Relaxed point defects in HfNI (Pmmn)

Each is one defect in a periodic cell, named by the atoms that it adds and removes. Nearby atoms may have rearranged, and its site needn't be the most stable one. Unless it was free, the lattice is the bulk crystal's, which may come from another functional.

Hf in place of one N atom (Hf17I16N15, charge +3, atomic moments summing to 1.6 μB), relaxed in r2SCAN+rVV10:
48
Lattice="7.3984 8.1854 0 7.3984 -8.1854 0 7.3984 0 -9.4074" pbc="T T T"
N 12.084 3.05 -9.251
N 19.428 -1.079 -9.23
N 8.345 -1.045 -9.187
N 12.035 -1.022 -9.208
N 15.748 -1.037 -9.171
N 15.752 3.056 -9.201
N 12.021 -5.139 -9.045
Hf 11.91 -2.993 -8.553
Hf 19.308 0.911 -8.575
Hf 12.066 1.03 -8.604
Hf 15.733 1.021 -8.599
Hf 12.072 5.084 -8.597
Hf 15.733 5.082 -8.604
Hf 15.837 -2.935 -8.497
Hf 8.437 0.862 -8.535
Hf 13.865 -5.199 -7.771
I 13.911 4.792 -6.352
I 10.179 -2.727 -6.31
I 13.894 0.827 -6.338
I 17.59 1.328 -6.314
I 10.212 1.408 -6.329
I 10.269 5.493 -6.296
I 6.503 0.582 -6.191
I 13.918 -3.011 -6.046
I 12.029 -4.755 -3.168
I 11.946 3.515 -3.176
I 8.336 -5.507 -3.101
I 8.315 -1.461 -3.094
I 15.73 -1.32 -3.117
I 4.654 -0.654 -3.102
I 12.055 -0.577 -3.112
I 8.354 2.711 -3.135
Hf 6.375 -5.113 -1.075
Hf 10.33 -5.123 -0.948
Hf 10.189 -1.055 -0.917
Hf 2.797 -1.019 -0.916
Hf 6.541 3.049 -0.91
Hf 6.492 -1.054 -0.83
Hf 13.9 -1.032 -0.847
Hf 10.211 3.053 -0.843
N 6.511 0.985 -0.298
N 10.165 0.973 -0.309
N 2.766 1.056 -0.274
N 6.51 5.122 -0.303
N 10.181 5.119 -0.295
N 10.144 -3.159 -0.245
N 6.535 -7.016 -0.068
N 6.532 -3.238 -0.035

Hf in place of one N atom (Hf17I16N15, charge +5), loosely relaxed in r2SCAN+rVV10:
48
Lattice="7.3984 8.1854 0 7.3984 -8.1854 0 7.3984 0 -9.4074" pbc="T T T"
N 12.113 3.068 -9.29
N 19.418 -1.102 -9.227
N 8.363 -1.02 -9.18
N 12.02 -0.952 -9.228
N 15.762 -1.028 -9.185
N 15.761 3.068 -9.172
N 12.129 -5.118 -8.756
Hf 11.875 -2.876 -8.559
Hf 15.837 -2.94 -8.577
Hf 19.271 0.825 -8.567
Hf 8.44 0.895 -8.586
Hf 15.721 1.018 -8.583
Hf 12.072 1.067 -8.608
Hf 12.073 5.068 -8.606
Hf 15.721 5.116 -8.582
Hf 13.717 -5.136 -7.459
I 10.175 -2.965 -6.28
I 13.878 1.046 -6.34
I 17.572 0.987 -6.287
I 10.187 1.077 -6.334
I 13.885 5 -6.338
I 10.199 5.142 -6.327
I 13.9 -2.81 -6.062
I 6.494 0.701 -6.084
I 12.121 -5.062 -3.275
I 8.309 -1.136 -3.152
I 4.66 -1.034 -3.153
I 15.707 -0.998 -3.153
I 12.065 -0.877 -3.151
I 8.324 -5.157 -3.068
I 8.435 3.032 -3.136
I 12.023 3.14 -3.112
Hf 10.423 -5.114 -1.066
Hf 6.386 -5.112 -0.976
Hf 10.185 -1.066 -0.961
Hf 2.787 -0.985 -0.956
Hf 6.496 -1.015 -0.874
Hf 13.895 -1.035 -0.873
Hf 6.568 3.067 -0.93
Hf 10.148 3.069 -0.811
N 10.135 -3.168 -0.324
N 6.527 1.006 -0.315
N 10.203 1.003 -0.308
N 2.739 1.116 -0.33
N 6.529 5.131 -0.313
N 10.205 5.131 -0.302
N 6.496 -7.044 -0.086
N 6.497 -3.18 -0.081

Hf in place of one N atom (Hf17I16N15, charge -1), loosely relaxed in r2SCAN+rVV10:
48
Lattice="7.3984 8.1854 0 7.3984 -8.1854 0 7.3984 0 -9.4074" pbc="T T T"
N 12.116 3.066 -9.284
N 19.442 -1.053 -9.181
N 12.03 -0.98 -9.178
N 15.75 -1.082 -9.129
N 8.34 -0.963 -9.111
N 15.74 3.068 -9.148
N 12 -5.108 -9.029
Hf 12.078 1.075 -8.662
Hf 12.081 5.076 -8.678
Hf 15.736 5.119 -8.651
Hf 15.836 -3.164 -8.609
Hf 15.743 1.01 -8.65
Hf 19.307 0.96 -8.557
Hf 11.906 -2.993 -8.542
Hf 8.425 1.073 -8.537
Hf 13.753 -5.11 -7.734
I 13.888 1.106 -6.368
I 13.885 5.064 -6.368
I 10.121 -3.114 -6.289
I 10.255 1.042 -6.311
I 17.548 0.991 -6.291
I 10.216 5.045 -6.348
I 13.854 -2.729 -6.137
I 6.484 0.687 -6.144
I 8.372 -5.477 -3.221
I 12.11 -4.802 -3.249
I 8.364 2.788 -3.153
I 11.974 3.414 -3.153
I 8.316 -1.416 -3.073
I 15.72 -1.239 -3.068
I 4.66 -0.773 -3.069
I 12.061 -0.639 -3.07
Hf 6.483 -5.109 -1.052
Hf 10.288 -5.11 -1.042
Hf 6.579 3.065 -0.886
Hf 10.184 -1.063 -0.828
Hf 2.778 -0.97 -0.816
Hf 10.278 3.079 -0.802
Hf 6.515 -1.108 -0.74
Hf 13.918 -0.938 -0.744
N 10.224 -3.145 -0.321
N 6.528 0.99 -0.333
N 10.139 0.99 -0.331
N 2.788 1.12 -0.289
N 6.528 5.145 -0.347
N 10.135 5.163 -0.324
N 6.498 -6.997 -0.043
N 6.476 -3.214 -0.033

Hf in place of one N atom (Hf17I16N15, charge -3), relaxed in r2SCAN+rVV10:
48
Lattice="7.3984 8.1854 0 7.3984 -8.1854 0 7.3984 0 -9.4074" pbc="T T T"
N 13.869 -3.248 -9.406
N 12.152 3.081 -9.297
N 19.434 -1.056 -9.153
N 11.983 -5.115 -9.073
N 15.748 -1.121 -9.096
N 12.037 -0.999 -9.145
N 8.356 -0.936 -9.136
N 15.722 3.067 -9.143
Hf 12.055 1.062 -8.698
Hf 8.48 1.398 -8.686
Hf 12.074 5.077 -8.673
Hf 15.736 5.149 -8.65
Hf 15.864 -3.381 -8.582
Hf 15.727 1 -8.645
Hf 11.893 -3.015 -8.53
Hf 19.3 0.956 -8.549
Hf 13.699 -5.128 -7.724
I 13.88 0.986 -6.359
I 10.233 1.15 -6.375
I 13.895 4.927 -6.363
I 10.125 -2.895 -6.271
I 17.535 1.179 -6.276
I 10.256 5.242 -6.333
I 6.452 0.614 -6.184
I 13.884 -2.821 -6.078
I 12.198 -5.495 -3.277
I 8.374 -4.744 -3.219
I 11.939 2.637 -3.182
I 8.387 3.447 -3.155
I 12.049 -1.302 -3.054
I 15.729 -0.611 -3.071
I 4.663 -1.5 -3.039
I 8.326 -0.754 -3.044
Hf 6.427 -5.119 -1.046
Hf 10.292 -5.092 -0.998
Hf 6.571 3.066 -0.889
Hf 10.146 -1.084 -0.788
Hf 2.753 -0.969 -0.803
Hf 10.264 3.06 -0.811
Hf 6.53 -1.166 -0.692
Hf 13.928 -0.898 -0.718
N 10.245 -3.128 -0.358
N 2.88 1.072 -0.425
N 6.532 0.975 -0.34
N 10.12 0.993 -0.295
N 10.124 5.134 -0.298
N 6.536 5.161 -0.335
N 6.444 -7.014 -0.072

Hf in place of one N atom (Hf17I16N15, charge +2, atomic moments summing to 0.8 μB), loosely relaxed in r2SCAN+rVV10:
48
Lattice="7.3984 8.1854 0 7.3984 -8.1854 0 7.3984 0 -9.4074" pbc="T T T"
N 19.434 -1.068 -9.213
N 8.339 -1.036 -9.167
N 12.04 -1.02 -9.198
N 15.741 -1.036 -9.161
N 12.083 3.054 -9.24
N 15.745 3.059 -9.192
N 12.016 -5.13 -9.059
Hf 11.929 -3.021 -8.558
Hf 19.33 0.948 -8.569
Hf 12.072 1.026 -8.609
Hf 15.738 1.024 -8.613
Hf 12.077 5.095 -8.606
Hf 15.736 5.085 -8.618
Hf 15.828 -2.948 -8.499
Hf 8.432 0.877 -8.524
Hf 13.878 -5.159 -7.816
I 13.898 4.898 -6.351
I 10.161 -2.885 -6.308
I 13.892 0.922 -6.34
I 17.581 1.228 -6.311
I 10.218 1.255 -6.301
I 10.248 5.346 -6.289
I 6.492 0.625 -6.211
I 13.887 -2.898 -6.113
I 12.031 -4.76 -3.166
I 11.936 3.486 -3.184
I 8.36 -5.479 -3.118
I 8.331 -1.429 -3.094
I 15.737 -1.305 -3.099
I 4.651 -0.681 -3.1
I 12.058 -0.589 -3.102
I 8.345 2.73 -3.137
Hf 6.378 -5.119 -1.103
Hf 10.325 -5.117 -0.93
Hf 2.799 -1.021 -0.887
Hf 10.193 -1.042 -0.887
Hf 6.543 3.054 -0.897
Hf 6.495 -1.068 -0.815
Hf 13.9 -1.006 -0.824
Hf 10.235 3.057 -0.833
N 6.507 0.988 -0.303
N 10.153 0.979 -0.308
N 2.769 1.064 -0.263
N 6.505 5.125 -0.308
N 10.163 5.13 -0.301
N 10.155 -3.149 -0.246
N 6.543 -7.008 -0.083
N 6.54 -3.242 -0.066

Hf in place of one N atom (Hf17I16N15, charge +4, atomic moments summing to 0.8 μB), loosely relaxed in r2SCAN+rVV10:
48
Lattice="7.3984 8.1854 0 7.3984 -8.1854 0 7.3984 0 -9.4074" pbc="T T T"
N 13.971 -6.852 -9.399
N 13.981 -3.456 -9.393
N 19.446 -1.05 -9.221
N 8.338 -1.018 -9.171
N 12.069 -1.041 -9.223
N 15.726 -1.049 -9.176
N 12.104 3.054 -9.24
N 15.741 3.062 -9.186
N 11.96 -5.139 -9.02
Hf 11.874 -3.009 -8.568
Hf 19.27 0.93 -8.56
Hf 12.071 1.032 -8.593
Hf 15.73 1.018 -8.588
Hf 12.076 5.099 -8.591
Hf 15.731 5.093 -8.593
Hf 15.867 -2.95 -8.508
Hf 8.48 0.882 -8.513
Hf 13.83 -5.16 -7.725
I 10.181 -2.917 -6.311
I 13.903 0.967 -6.341
I 10.241 1.17 -6.3
I 17.585 1.158 -6.299
I 13.89 4.933 -6.347
I 10.243 5.306 -6.291
I 13.887 -2.92 -6.077
I 6.508 0.7 -6.133
I 12.046 -4.732 -3.188
I 11.895 3.524 -3.219
I 8.342 -5.48 -3.1
I 8.337 -1.444 -3.111
I 15.742 -1.322 -3.118
I 4.647 -0.648 -3.119
I 12.084 -0.535 -3.094
I 8.354 2.709 -3.142
Hf 6.299 -5.134 -1.167
Hf 10.383 -5.115 -0.977
Hf 10.192 -1.051 -0.927
Hf 2.798 -1.012 -0.93
Hf 6.499 -0.983 -0.867
Hf 6.548 3.065 -0.92
Hf 13.914 -1.045 -0.846
Hf 10.178 3.053 -0.846
N 10.165 -3.155 -0.267
N 6.514 0.989 -0.323
N 10.148 0.971 -0.306
N 2.782 1.071 -0.272
N 6.513 5.14 -0.318
N 10.157 5.136 -0.309

Hf in place of one N atom (Hf17I16N15, charge -2, atomic moments summing to 0.6 μB), relaxed in r2SCAN+rVV10:
48
Lattice="7.3984 8.1854 0 7.3984 -8.1854 0 7.3984 0 -9.4074" pbc="T T T"
N 12.136 3.075 -9.28
N 19.434 -1.059 -9.164
N 12.041 -1.001 -9.16
N 11.986 -5.118 -9.069
N 15.749 -1.117 -9.098
N 8.356 -0.938 -9.138
N 15.727 3.068 -9.141
Hf 12.075 1.053 -8.686
Hf 8.464 1.27 -8.664
Hf 12.082 5.075 -8.664
Hf 15.849 -3.268 -8.562
Hf 15.731 1.005 -8.644
Hf 19.299 0.951 -8.552
Hf 15.739 5.145 -8.649
Hf 11.896 -3.011 -8.538
Hf 13.709 -5.126 -7.733
I 13.875 0.982 -6.356
I 10.221 1.18 -6.372
I 13.886 4.934 -6.36
I 10.132 -2.904 -6.28
I 17.536 1.176 -6.286
I 10.256 5.219 -6.321
I 6.456 0.621 -6.188
I 13.881 -2.815 -6.094
I 12.152 -5.458 -3.253
I 8.377 -4.742 -3.2
I 11.954 2.669 -3.173
I 4.666 -1.466 -3.056
I 12.05 -1.294 -3.06
I 8.332 -0.764 -3.054
I 15.732 -0.609 -3.077
I 8.365 3.422 -3.149
Hf 6.446 -5.126 -1.047
Hf 10.296 -5.108 -1.006
Hf 6.572 3.066 -0.884
Hf 10.158 -1.084 -0.803
Hf 2.772 -0.976 -0.821
Hf 10.262 3.06 -0.813
Hf 6.528 -1.152 -0.714
Hf 13.923 -0.919 -0.735
N 2.87 1.076 -0.388
N 10.228 -3.141 -0.33
N 6.534 0.979 -0.341
N 10.122 0.985 -0.308
N 10.126 5.139 -0.311
N 6.534 5.155 -0.331
N 6.454 -7.018 -0.068
N 6.481 -3.248 -0.001

Hf in place of one I atom (Hf17I15N16, charge +1, atomic moments summing to 1.4 μB), loosely relaxed in r2SCAN+rVV10:
48
Lattice="7.3984 8.1854 0 7.3984 -8.1854 0 7.3984 0 -9.4074" pbc="T T T"
N 12.062 -5.12 -9.153
N 15.729 -5.121 -9.237
N 8.329 -1.035 -9.221
N 12.023 -1.028 -9.173
N 15.729 -1.02 -9.217
N 19.419 -1.027 -9.153
N 11.979 3.066 -9.164
N 15.736 3.066 -9.007
Hf 15.717 -3.063 -8.655
Hf 8.335 1.006 -8.652
Hf 12.041 -3.099 -8.577
Hf 12.007 1.046 -8.571
Hf 19.436 1.046 -8.559
Hf 12.002 5.083 -8.555
Hf 15.727 0.989 -8.492
Hf 15.727 5.144 -8.49
I 10.218 -3.378 -6.254
I 13.909 -2.698 -6.343
I 10.156 0.65 -6.347
I 17.615 0.639 -6.254
I 13.845 1.334 -6.25
I 6.559 1.456 -6.305
I 10.119 4.687 -6.319
I 13.848 5.496 -6.246
Hf 7.985 3.066 -3.376
I 8.384 -5.13 -3.185
I 12.377 -5.068 -3.244
I 4.614 -0.993 -3.132
I 12.025 -1.023 -3.127
I 8.298 -0.022 -3.127
I 11.825 3.069 -3.137
I 8.317 6.117 -3.132
Hf 6.451 -5.121 -0.879
Hf 10.165 -5.122 -0.861
Hf 2.818 -1.079 -0.828
Hf 13.837 -1.074 -0.815
Hf 6.444 -0.973 -0.828
Hf 10.217 -0.984 -0.819
Hf 10.086 3.063 -0.766
Hf 6.568 3.069 -0.727
N 6.477 -3.064 -0.324
N 10.177 -3.053 -0.304
N 2.776 1.006 -0.322
N 13.869 0.999 -0.293
N 10.186 1.032 -0.16
N 10.181 5.105 -0.168
N 6.475 1.013 -0.146
N 6.47 5.113 -0.133

Hf in place of one I atom (Hf17I15N16, charge +3), relaxed in r2SCAN+rVV10:
48
Lattice="7.3984 8.1854 0 7.3984 -8.1854 0 7.3984 0 -9.4074" pbc="T T T"
N 12.047 -5.12 -9.205
N 15.688 -5.115 -9.167
N 8.313 -1.047 -9.223
N 12.008 -1.021 -9.172
N 15.701 -1.005 -9.233
N 11.987 3.074 -9.202
N 19.419 -1.03 -9.142
N 15.716 3.065 -9.012
Hf 12.021 -3.102 -8.573
Hf 15.66 -3.007 -8.61
Hf 8.318 0.957 -8.623
Hf 11.994 1.046 -8.559
Hf 19.418 1.048 -8.556
Hf 15.714 0.98 -8.467
Hf 12.025 5.093 -8.529
Hf 15.722 5.148 -8.464
I 13.851 -2.577 -6.363
I 10.208 -3.46 -6.25
I 10.148 0.552 -6.346
I 6.57 1.444 -6.334
I 9.986 4.562 -6.257
I 17.606 0.571 -6.246
I 13.829 1.396 -6.245
I 13.799 5.492 -6.224
Hf 8.507 3.081 -3.766
I 5.628 3.201 -3.361
I 11.378 2.969 -3.295
I 8.372 -5.093 -3.149
I 12 -1.084 -3.112
I 4.63 -0.978 -3.133
I 8.337 0.164 -3.129
I 8.376 6.067 -3.129
Hf 6.508 -5.123 -0.823
Hf 10.08 -5.104 -0.775
Hf 2.808 -1.078 -0.829
Hf 13.817 -1.073 -0.815
Hf 6.405 -0.96 -0.828
Hf 10.213 -0.991 -0.794
Hf 6.542 3.069 -0.688
Hf 10.063 3.063 -0.732
N 6.465 -3.057 -0.314
N 2.751 1.016 -0.289
N 13.864 0.994 -0.292
N 10.151 -3.046 -0.21
N 10.162 5.109 -0.158
N 6.458 1.027 -0.144
N 10.172 1.028 -0.138
N 6.456 5.104 -0.125

Hf in place of one I atom (Hf17I15N16, charge +5), relaxed in r2SCAN+rVV10:
48
Lattice="7.3984 8.1854 0 7.3984 -8.1854 0 7.3984 0 -9.4074" pbc="T T T"
N 12.039 -5.111 -9.203
N 8.317 -1.05 -9.158
N 12.017 -1.019 -9.154
N 15.716 -0.989 -9.151
N 19.414 -1.019 -9.154
N 11.993 3.075 -9.194
N 15.718 3.075 -9.099
N 15.714 -5.112 -8.973
Hf 11.975 -3.039 -8.583
Hf 15.713 -2.962 -8.576
Hf 8.314 0.921 -8.584
Hf 12.061 1.001 -8.58
Hf 19.371 1.002 -8.585
Hf 12.059 5.147 -8.577
Hf 15.717 0.989 -8.493
Hf 15.718 5.16 -8.492
I 17.628 0.984 -6.251
I 10.227 -3.037 -6.248
I 13.94 -3.038 -6.19
I 10.085 0.946 -6.195
I 6.549 0.962 -6.2
I 13.802 0.973 -6.245
I 10.09 5.173 -6.185
I 13.807 5.151 -6.245
Hf 8.338 3.056 -5.286
I 6.173 3.04 -3.405
I 10.529 3.042 -3.411
I 15.711 -1.211 -3.108
I 4.62 -0.974 -3.116
I 12.018 -1.047 -3.116
I 8.312 -0.862 -3.107
I 8.32 -5.121 -3.034
Hf 2.773 -1.024 -0.851
Hf 13.861 -1.029 -0.852
Hf 6.465 -1.009 -0.849
Hf 10.169 -1.013 -0.849
Hf 6.572 -5.112 -0.707
Hf 10.063 -5.112 -0.701
Hf 6.483 3.077 -0.651
Hf 10.155 3.077 -0.661
N 6.491 -3.052 -0.211
N 10.142 -3.053 -0.203
N 2.746 1.016 -0.207
N 6.47 1.018 -0.19
N 10.165 1.018 -0.196
N 13.887 1.015 -0.216
N 6.468 5.132 -0.189
N 10.167 5.132 -0.195

Hf in place of one I atom (Hf17I15N16, charge -1), loosely relaxed in r2SCAN+rVV10:
48
Lattice="7.3984 8.1854 0 7.3984 -8.1854 0 7.3984 0 -9.4074" pbc="T T T"
N 15.723 -5.121 -9.26
N 8.326 -1.02 -9.241
N 12.011 -1.032 -9.205
N 15.73 -1.035 -9.235
N 19.408 -1.024 -9.189
N 12.088 -5.12 -9.145
N 11.925 3.068 -9.138
N 15.74 3.072 -8.911
Hf 15.712 -3.071 -8.689
Hf 8.324 1.018 -8.691
Hf 12.03 -3.098 -8.608
Hf 19.427 1.043 -8.597
Hf 12.009 1.052 -8.591
Hf 11.989 5.084 -8.573
Hf 15.717 0.986 -8.538
Hf 15.716 5.151 -8.522
I 13.898 -2.695 -6.388
I 10.144 0.672 -6.375
I 6.549 1.437 -6.365
I 10.222 -3.361 -6.264
I 17.594 0.642 -6.266
I 13.84 1.333 -6.252
I 10.112 4.714 -6.345
I 13.84 5.499 -6.244
I 8.395 -5.126 -3.217
I 12.444 -5.064 -3.24
I 4.608 -0.977 -3.157
I 12.035 -1.018 -3.165
I 8.304 -0.3 -3.16
I 8.314 6.344 -3.178
Hf 8.048 3.106 -3.126
I 11.812 3.082 -3.131
Hf 6.43 -5.118 -0.896
Hf 10.19 -5.122 -0.88
Hf 2.795 -1.073 -0.856
Hf 6.443 -0.973 -0.851
Hf 10.191 -0.988 -0.853
Hf 13.842 -1.081 -0.843
Hf 10.002 3.069 -0.768
Hf 6.616 3.078 -0.712
N 6.475 -3.062 -0.357
N 2.765 1.006 -0.357
N 10.163 -3.054 -0.343
N 13.868 0.997 -0.334
N 10.188 1.017 -0.177
N 10.183 5.123 -0.173
N 6.455 0.974 -0.126
N 6.442 5.154 -0.092

Hf in place of one I atom (Hf17I15N16, charge +2, atomic moments summing to 0.7 μB), loosely relaxed in r2SCAN+rVV10:
48
Lattice="7.3984 8.1854 0 7.3984 -8.1854 0 7.3984 0 -9.4074" pbc="T T T"
N 12.068 -5.121 -9.154
N 15.693 -5.12 -9.236
N 8.31 -1.039 -9.223
N 12.016 -1.017 -9.17
N 15.71 -1.015 -9.23
N 19.417 -1.037 -9.152
N 11.976 3.07 -9.21
N 15.719 3.065 -8.956
Hf 15.684 -3.037 -8.651
Hf 8.308 0.982 -8.653
Hf 12.033 -3.098 -8.564
Hf 19.434 1.041 -8.555
Hf 11.996 1.06 -8.577
Hf 12 5.073 -8.557
Hf 15.712 0.977 -8.455
Hf 15.717 5.152 -8.452
I 13.886 -2.649 -6.395
I 10.162 0.615 -6.392
I 6.528 1.383 -6.362
I 10.075 4.625 -6.339
I 10.222 -3.41 -6.238
I 17.6 0.596 -6.246
I 13.798 1.362 -6.247
I 13.811 5.468 -6.236
I 12.814 -5.021 -3.353
Hf 8.411 3.08 -3.38
I 8.375 -5.116 -3.176
I 11.532 3.055 -3.238
I 12.01 -1.053 -3.12
I 4.625 -0.961 -3.115
I 8.332 0.124 -3.116
I 8.363 6.074 -3.119
Hf 6.457 -5.119 -0.867
Hf 10.109 -5.116 -0.84
Hf 2.808 -1.077 -0.817
Hf 13.816 -1.081 -0.816
Hf 6.413 -0.963 -0.821
Hf 10.211 -0.984 -0.805
Hf 6.577 3.073 -0.714
Hf 10.061 3.062 -0.694
N 6.46 -3.059 -0.333
N 10.157 -3.053 -0.282
N 2.755 1.012 -0.315
N 13.854 0.994 -0.32
N 6.47 1.029 -0.146
N 10.17 1.025 -0.127
N 6.469 5.1 -0.13
N 10.166 5.114 -0.137

Hf in place of one I atom (Hf17I15N16, charge +4, atomic moments summing to 0.7 μB), loosely relaxed in r2SCAN+rVV10:
48
Lattice="7.3984 8.1854 0 7.3984 -8.1854 0 7.3984 0 -9.4074" pbc="T T T"
N 12.045 -5.112 -9.201
N 11.991 3.073 -9.199
N 15.718 3.073 -9.153
N 15.715 -5.114 -9.076
N 8.318 -1.039 -9.135
N 12.019 -1.02 -9.13
N 15.717 -1.001 -9.132
N 19.415 -1.021 -9.127
Hf 11.987 -3.049 -8.571
Hf 15.715 -2.994 -8.562
Hf 8.317 0.952 -8.561
Hf 12.052 1.009 -8.57
Hf 19.382 1.01 -8.571
Hf 12.05 5.135 -8.568
Hf 15.717 1.002 -8.507
Hf 15.717 5.144 -8.506
I 10.208 -3.069 -6.252
I 13.917 -3.006 -6.2
I 6.512 0.946 -6.201
I 10.119 0.94 -6.201
I 13.823 1.004 -6.249
I 17.612 1.016 -6.249
I 13.821 5.108 -6.248
I 10.117 5.188 -6.196
Hf 8.326 3.063 -5.195
I 5.959 3.056 -3.399
I 10.705 3.063 -3.402
I 8.322 -5.125 -3.093
I 15.706 -1.241 -3.088
I 4.624 -0.993 -3.099
I 12.031 -1.023 -3.095
I 8.314 -0.843 -3.093
Hf 2.774 -1.026 -0.827
Hf 6.466 -1.011 -0.828
Hf 10.171 -1.014 -0.826
Hf 13.863 -1.028 -0.825
Hf 6.566 -5.114 -0.749
Hf 10.07 -5.114 -0.745
Hf 6.461 3.075 -0.691
Hf 10.178 3.075 -0.694
N 6.488 -3.061 -0.216
N 10.148 -3.061 -0.209
N 2.752 1.021 -0.21
N 6.466 1.019 -0.19
N 10.171 1.018 -0.191
N 13.884 1.02 -0.214
N 6.464 5.127 -0.189
N 10.172 5.128 -0.191

Hf in place of one I atom (Hf17I15N16, charge +6, atomic moments summing to 0.7 μB), loosely relaxed in r2SCAN+rVV10:
48
Lattice="7.3984 8.1854 0 7.3984 -8.1854 0 7.3984 0 -9.4074" pbc="T T T"
N 12.039 -5.11 -9.2
N 8.318 -1.047 -9.157
N 12.018 -1.018 -9.158
N 19.415 -1.018 -9.156
N 11.995 3.075 -9.197
N 15.717 -0.991 -9.148
N 15.718 3.075 -9.096
N 15.717 -5.111 -8.968
Hf 11.97 -3.052 -8.571
Hf 15.716 -2.974 -8.56
Hf 8.317 0.934 -8.568
Hf 12.065 1.016 -8.571
Hf 19.368 1.016 -8.571
Hf 12.064 5.133 -8.569
Hf 15.717 1.001 -8.482
Hf 15.717 5.148 -8.485
I 10.212 -3.043 -6.244
I 13.948 -3.036 -6.199
I 6.55 0.956 -6.205
I 10.087 0.951 -6.203
I 13.814 0.977 -6.241
I 17.616 0.989 -6.241
I 13.825 5.141 -6.241
I 10.082 5.164 -6.197
Hf 8.33 3.055 -5.309
I 6.154 3.041 -3.423
I 10.518 3.043 -3.427
I 15.716 -1.11 -3.173
I 4.62 -1.019 -3.168
I 12.016 -1.029 -3.168
I 8.319 -0.945 -3.168
I 8.316 -5.116 -3.035
Hf 2.773 -1.02 -0.819
Hf 6.468 -1.016 -0.814
Hf 10.169 -1.016 -0.814
Hf 13.863 -1.02 -0.818
Hf 6.576 -5.11 -0.705
Hf 10.06 -5.11 -0.705
Hf 6.486 3.077 -0.655
Hf 10.153 3.077 -0.661
N 6.49 -3.054 -0.192
N 10.146 -3.054 -0.19
N 2.749 1.018 -0.196
N 6.473 1.015 -0.187
N 10.163 1.016 -0.189
N 13.886 1.018 -0.196
N 6.471 5.135 -0.191
N 10.165 5.135 -0.193
